Relaxed surfaces of TaAl (P4/mmm)

Miller indices refer to the conventional cell with roughly a = 2.8 Å, c = 4.2 Å. A slab's termination, or an adsorbate's site, needn't be the most stable one. Unless it was free, the lattice is the bulk crystal's, which may come from another functional.

A (101) slab (7 Al and 7 Ta atoms), relaxed in r2SCAN:
14
Lattice="2.8195 0 0 0 5.03 0 0 0 28.9096" pbc="T T F"
Al 1.41 2.552 7.28
Ta 0 0.036 7.571
Al 1.41 0.936 9.791
Ta 0 3.449 9.775
Ta 0 1.878 12.126
Al 1.41 4.387 12.117
Ta 0 0.289 14.455
Al 1.41 2.804 14.455
Al 1.41 1.22 16.793
Ta 0 3.73 16.783
Ta 0 2.158 19.134
Al 1.41 4.671 19.118
Ta 0 0.541 21.338
Al 1.41 3.056 21.629

A (110) slab (8 Al and 8 Ta atoms), relaxed in r2SCAN:
16
Lattice="3.9874 0 0 0 4.1655 0 0 0 28.856" pbc="T T F"
Al 1.994 2.083 7.441
Ta 0 0 7.533
Ta 1.994 0 9.437
Al 0 2.083 9.428
Ta 0 0 11.442
Al 1.994 2.083 11.434
Ta 1.994 0 13.425
Al 0 2.083 13.435
Ta 0 0 15.431
Al 1.994 2.083 15.421
Ta 1.994 0 17.414
Al 0 2.083 17.422
Ta 0 0 19.418
Al 1.994 2.083 19.428
Ta 1.994 0 21.323
Al 0 2.083 21.415

A (100) slab (12 Al and 12 Ta atoms), relaxed in r2SCAN:
24
Lattice="2.8195 0 0 0 8.3311 0 0 0 31.8172" pbc="T T F"
Ta 0 0 7.693
Al 1.41 2.148 8.822
Al 1.41 6.183 8.822
Ta 0 0 10.309
Ta 0 4.166 10.259
Al 1.41 2.099 11.672
Al 1.41 6.232 11.672
Ta 0 0 13.101
Ta 0 4.166 13.072
Al 1.41 2.077 14.496
Al 1.41 6.254 14.496
Ta 0 0 15.92
Ta 0 4.166 15.897
Al 1.41 2.089 17.321
Al 1.41 6.242 17.321
Ta 0 0 18.745
Ta 0 4.166 18.716
Al 1.41 2.066 20.145
Al 1.41 6.265 20.145
Ta 0 4.166 21.508
Ta 0 0 21.559
Al 1.41 2.017 22.995
Al 1.41 6.314 22.995
Ta 0 4.166 24.124

A (201) slab (24 Al and 24 Ta atoms), relaxed in r2SCAN:
48
Lattice="2.8195 0 0 0 17.5905 0 0 0 30.9243" pbc="T T F"
Al 1.41 1.412 7.568
Ta 0 7.791 8.274
Ta 0 16.685 8.254
Al 1.41 14.237 8.569
Al 1.41 5.394 8.698
Ta 0 2.981 9.417
Ta 0 11.956 9.543
Al 1.41 9.493 10.003
Al 1.41 0.58 10.167
Ta 0 7.016 10.782
Ta 0 15.715 10.785
Al 1.41 4.56 11.406
Al 1.41 13.346 11.493
Ta 0 2.146 12.116
Ta 0 10.936 12.115
Al 1.41 8.516 12.779
Al 1.41 17.296 12.795
Ta 0 6.076 13.447
Ta 0 14.889 13.485
Al 1.41 3.664 14.119
Al 1.41 12.453 14.132
Ta 0 1.236 14.798
Ta 0 10.032 14.789
Al 1.41 7.597 15.445
Al 1.41 16.408 15.479
Ta 0 5.178 16.126
Ta 0 13.972 16.135
Al 1.41 2.75 16.806
Al 1.41 11.551 16.793
Ta 0 9.115 17.44
Ta 0 0.338 17.478
Al 1.41 6.709 18.129
Al 1.41 15.489 18.146
Ta 0 4.268 18.808
Ta 0 13.069 18.809
Al 1.41 10.658 19.431
Al 1.41 1.853 19.518
Ta 0 8.289 20.139
Ta 0 16.988 20.142
Al 1.41 5.833 20.758
Al 1.41 14.511 20.921
Ta 0 12.048 21.382
Ta 0 3.433 21.507
Al 1.41 1.02 22.226
Al 1.41 9.768 22.355
Ta 0 7.319 22.67
Ta 0 16.213 22.65
Al 1.41 5.002 23.356
